Relaxed structures from a DFT study of these cases:
- Sb in place of one Ru atom in the top plane of the Ru(10-10) surface
- Sb in place of one Ru atom 0.7 Å below the Ru(10-10) surface
- Sb in place of one Ru atom 3.0 Å below the Ru(10-10) surface
- Sb in place of one Ru atom 4.6 Å below the Ru(10-10) surface

They can include metastable forms, forms that only their symmetry keeps from distorting, and reference structures, such as a clean host or a free molecule. Many lattices were held, and may come from another functional. Learned potentials proposed many of the starting structures, and made any amorphous part.

A slab (59 Ru and 1 Sb atoms), relaxed in rev-vdW-DF2 with the first 18 atoms held:
60
Lattice="8.127 0 0 0 8.5463 0 0 0 23.7" pbc="T T F"
Ru 1.355 1.068 5.5
Ru 4.064 1.068 5.5
Ru 6.772 1.068 5.5
Ru 1.355 5.341 5.5
Ru 4.064 5.341 5.5
Ru 6.772 5.341 5.5
Ru 0 3.205 6.282
Ru 2.709 3.205 6.282
Ru 5.418 3.205 6.282
Ru 0 7.478 6.282
Ru 2.709 7.478 6.282
Ru 5.418 7.478 6.282
Ru 0 1.068 7.846
Ru 2.709 1.068 7.846
Ru 5.418 1.068 7.846
Ru 0 5.341 7.846
Ru 2.709 5.341 7.846
Ru 5.418 5.341 7.846
Ru 1.355 3.205 8.598
Ru 4.062 3.205 8.594
Ru 6.774 3.205 8.594
Ru 1.354 7.478 8.599
Ru 4.062 7.478 8.594
Ru 6.774 7.478 8.593
Ru 1.354 1.061 10.185
Ru 4.064 1.071 10.178
Ru 6.772 1.071 10.178
Ru 1.354 5.348 10.186
Ru 4.064 5.339 10.178
Ru 6.772 5.339 10.178
Ru -0.001 3.205 10.957
Ru 2.71 3.205 10.957
Ru 5.418 3.205 10.953
Ru 2.717 7.478 10.965
Ru 5.418 7.478 10.962
Ru 8.119 7.478 10.965
Ru 0 1.064 12.542
Ru 2.713 1.064 12.542
Ru 5.42 1.074 12.542
Ru -0.001 5.346 12.543
Ru 2.713 5.346 12.543
Ru 5.42 5.336 12.543
Ru 1.356 3.205 13.292
Ru 4.06 3.205 13.302
Ru 6.779 3.205 13.303
Ru 1.356 7.478 13.321
Ru 4.07 7.478 13.27
Ru 6.769 7.478 13.272
Ru 4.076 1.087 14.848
Ru 6.763 1.088 14.849
Ru 4.076 5.322 14.848
Ru 6.763 5.322 14.849
Ru 1.356 1.08 14.865
Ru 1.356 5.33 14.866
Ru 0.015 3.205 15.547
Ru 2.697 3.205 15.546
Ru 5.419 3.204 15.546
Ru 0.098 7.478 15.588
Ru 2.615 7.478 15.587
Sb 5.42 7.478 15.982

A slab (59 Ru and 1 Sb atoms), relaxed in rev-vdW-DF2 with the first 18 atoms held:
60
Lattice="8.127 0 0 0 8.5463 0 0 0 23.7" pbc="T T F"
Ru 1.355 1.068 5.5
Ru 4.064 1.068 5.5
Ru 6.772 1.068 5.5
Ru 1.355 5.341 5.5
Ru 4.064 5.341 5.5
Ru 6.772 5.341 5.5
Ru 0 3.205 6.282
Ru 2.709 3.205 6.282
Ru 5.418 3.205 6.282
Ru 0 7.478 6.282
Ru 2.709 7.478 6.282
Ru 5.418 7.478 6.282
Ru 0 1.068 7.846
Ru 2.709 1.068 7.846
Ru 5.418 1.068 7.846
Ru 0 5.341 7.846
Ru 2.709 5.341 7.846
Ru 5.418 5.341 7.846
Ru 1.354 3.205 8.593
Ru 4.066 3.202 8.601
Ru 6.77 3.202 8.601
Ru 1.354 7.478 8.593
Ru 4.066 7.481 8.601
Ru 6.77 7.481 8.601
Ru 1.355 1.068 10.178
Ru 4.051 1.068 10.203
Ru 6.785 1.068 10.203
Ru 1.354 5.341 10.18
Ru 4.06 5.341 10.182
Ru 6.776 5.341 10.182
Ru 0.004 3.205 10.949
Ru 2.705 3.206 10.949
Ru 5.418 3.205 10.945
Ru 0.004 7.477 10.949
Ru 2.705 7.477 10.949
Ru 5.418 7.478 10.945
Ru 0.001 1.068 12.535
Ru 2.708 1.068 12.535
Ru 0.006 5.341 12.548
Ru 2.703 5.341 12.547
Ru 5.418 5.341 12.535
Ru 5.418 1.068 12.56
Ru 1.355 3.186 13.329
Ru 4.058 3.215 13.299
Ru 6.778 3.215 13.3
Ru 1.355 7.497 13.329
Ru 4.058 7.467 13.3
Ru 6.778 7.468 13.3
Ru 1.355 5.341 14.843
Ru 4.076 1.068 14.859
Ru 6.76 1.068 14.859
Ru 4.083 5.341 14.867
Ru 6.753 5.341 14.867
Ru 2.724 3.227 15.514
Ru 5.418 3.189 15.542
Ru 8.112 3.227 15.514
Ru 2.724 7.455 15.515
Ru 5.418 7.494 15.542
Ru 8.112 7.456 15.515
Sb 1.356 1.068 16.372

A slab (59 Ru and 1 Sb atoms), relaxed in rev-vdW-DF2 with the first 18 atoms held:
60
Lattice="8.127 0 0 0 8.5463 0 0 0 23.7" pbc="T T F"
Ru 1.355 1.068 5.5
Ru 4.064 1.068 5.5
Ru 6.772 1.068 5.5
Ru 1.355 5.341 5.5
Ru 4.064 5.341 5.5
Ru 6.772 5.341 5.5
Ru 0 3.205 6.282
Ru 2.709 3.205 6.282
Ru 5.418 3.205 6.282
Ru 0 7.478 6.282
Ru 2.709 7.478 6.282
Ru 5.418 7.478 6.282
Ru 0 1.068 7.846
Ru 2.709 1.068 7.846
Ru 5.418 1.068 7.846
Ru 0 5.341 7.846
Ru 2.709 5.341 7.846
Ru 5.418 5.341 7.846
Ru 1.36 3.206 8.593
Ru 4.063 3.208 8.602
Ru 6.767 3.206 8.593
Ru 1.36 7.477 8.593
Ru 4.063 7.475 8.602
Ru 6.767 7.477 8.593
Ru 1.392 1.068 10.149
Ru 6.734 1.068 10.149
Ru 4.063 1.068 10.199
Ru 1.371 5.341 10.178
Ru 4.063 5.341 10.194
Ru 6.755 5.341 10.179
Ru 0 3.261 10.926
Ru 0 7.422 10.926
Ru 2.707 3.212 10.97
Ru 5.419 3.212 10.97
Ru 2.707 7.471 10.97
Ru 5.419 7.471 10.97
Sb 8.126 1.068 12.531
Ru 2.713 5.341 12.547
Ru 5.412 5.341 12.548
Ru 2.766 1.068 12.564
Ru 5.359 1.068 12.564
Ru 8.126 5.341 12.558
Ru 4.062 3.214 13.332
Ru 4.062 7.469 13.332
Ru 1.375 3.254 13.359
Ru 6.75 3.253 13.359
Ru 1.375 7.429 13.359
Ru 6.75 7.429 13.36
Ru 4.062 1.068 14.886
Ru 1.366 5.341 14.904
Ru 4.062 5.341 14.893
Ru 6.758 5.341 14.904
Ru 1.361 1.068 14.969
Ru 6.763 1.068 14.97
Ru 2.705 3.205 15.592
Ru 5.418 3.206 15.592
Ru 8.125 3.237 15.586
Ru 8.125 7.446 15.586
Ru 2.705 7.478 15.592
Ru 5.418 7.477 15.592

A slab (59 Ru and 1 Sb atoms), relaxed in rev-vdW-DF2 with the first 18 atoms held:
60
Lattice="8.127 0 0 0 8.5463 0 0 0 23.7" pbc="T T F"
Ru 1.355 1.068 5.5
Ru 4.064 1.068 5.5
Ru 6.772 1.068 5.5
Ru 1.355 5.341 5.5
Ru 4.064 5.341 5.5
Ru 6.772 5.341 5.5
Ru 0 3.205 6.282
Ru 2.709 3.205 6.282
Ru 5.418 3.205 6.282
Ru 0 7.478 6.282
Ru 2.709 7.478 6.282
Ru 5.418 7.478 6.282
Ru 0 1.068 7.846
Ru 2.709 1.068 7.846
Ru 5.418 1.068 7.846
Ru 0 5.341 7.846
Ru 2.709 5.341 7.846
Ru 5.418 5.341 7.846
Ru 1.367 7.478 8.541
Ru 6.759 7.478 8.541
Ru 1.355 3.205 8.577
Ru 4.063 3.205 8.607
Ru 6.772 3.205 8.577
Ru 4.063 7.478 8.617
Ru 1.378 1.125 10.178
Ru 4.063 1.077 10.207
Ru 6.748 1.125 10.178
Ru 1.378 5.284 10.178
Ru 4.063 5.333 10.207
Ru 6.748 5.285 10.178
Ru 2.716 3.205 10.992
Ru 5.41 3.205 10.991
Ru 8.126 3.205 10.98
Sb -0.001 7.478 10.976
Ru 2.768 7.478 10.975
Ru 5.357 7.478 10.976
Ru 2.701 1.078 12.573
Ru 5.422 1.078 12.573
Ru 8.125 1.123 12.614
Ru 2.701 5.332 12.574
Ru 5.422 5.332 12.573
Ru 8.125 5.287 12.614
Ru 4.062 3.205 13.34
Ru 4.061 7.478 13.337
Ru 1.373 3.205 13.364
Ru 6.75 3.205 13.363
Ru 1.385 7.478 13.399
Ru 6.737 7.478 13.4
Ru 1.356 1.077 14.913
Ru 4.061 1.078 14.906
Ru 6.765 1.077 14.912
Ru 1.356 5.334 14.913
Ru 4.061 5.333 14.906
Ru 6.765 5.333 14.912
Ru 2.712 3.205 15.6
Ru 5.409 3.205 15.6
Ru 8.124 3.205 15.598
Ru 2.707 7.478 15.582
Ru 5.414 7.479 15.582
Ru 8.124 7.478 15.6
